Relaxed crystal structures

LiNdTiO4 (P4/nmm), relaxed in HSE06:
{"group": "P4/nmm", "origin": 2, "cell": {"a": 3.702, "c": 12.148}, "sites": [["Li", "2a", 0.75, 0.25, 0], ["Nd", "2c", 0.25, 0.25, 0.3835], ["Ti", "2c", 0.25, 0.25, 0.7915], ["O", "2c", 0.25, 0.25, 0.5757], ["O", "2c", 0.25, 0.25, 0.9373], ["O", "4f", 0.75, 0.25, 0.249]]}

Li2TiSiO5 (P4/nmm), relaxed in HSE06:
{"group": "P4/nmm", "origin": 2, "cell": {"a": 6.417, "c": 4.414}, "sites": [["Li", "4e", 0, 0, 0.5], ["Si", "2a", 0.75, 0.25, 0], ["Ti", "2c", 0.25, 0.25, 0.0949], ["O", "2c", 0.25, 0.25, 0.7119], ["O", "8i", 0.25, 0.5444, 0.216]]}

Li2TiGeO5 (P4/nmm), relaxed in HSE06:
{"group": "P4/nmm", "origin": 2, "cell": {"a": 6.593, "c": 4.455}, "sites": [["Li", "4e", 0, 0, 0.5], ["Ge", "2a", 0.75, 0.25, 0], ["Ti", "2c", 0.25, 0.25, 0.1078], ["O", "2c", 0.25, 0.25, 0.7291], ["O", "8i", 0.25, 0.5363, 0.2318]]}

Li2TiSnO5 (P4/nmm), relaxed in HSE06:
{"group": "P4/nmm", "origin": 2, "cell": {"a": 6.873, "c": 4.528}, "sites": [["Li", "4e", 0, 0, 0.5], ["Sn", "2a", 0.75, 0.25, 0], ["Ti", "2c", 0.25, 0.25, 0.1374], ["O", "2c", 0.25, 0.25, 0.7649], ["O", "8i", 0.25, 0.525, 0.2586]]}

Li4TiO4 (P4/nmm), relaxed in HSE06:
{"group": "P4/nmm", "origin": 2, "cell": {"a": 6.758, "c": 4.795}, "sites": [["Li", "4e", 0, 0, 0.5], ["Li", "2b", 0.75, 0.25, 0.5], ["Li", "2c", 0.25, 0.25, 0.1949], ["Ti", "2a", 0.75, 0.25, 0], ["O", "8i", 0.25, 0.5475, 0.2507]]}

Li2Ti2O5 (P4/nmm), relaxed in HSE06:
{"group": "P4/nmm", "origin": 2, "cell": {"a": 6.696, "c": 4.487}, "sites": [["Li", "4e", 0, 0, 0.5], ["Ti", "2a", 0.75, 0.25, 0], ["Ti", "2c", 0.25, 0.25, 0.1192], ["O", "2c", 0.25, 0.25, 0.7419], ["O", "8i", 0.25, 0.5321, 0.2371]]}
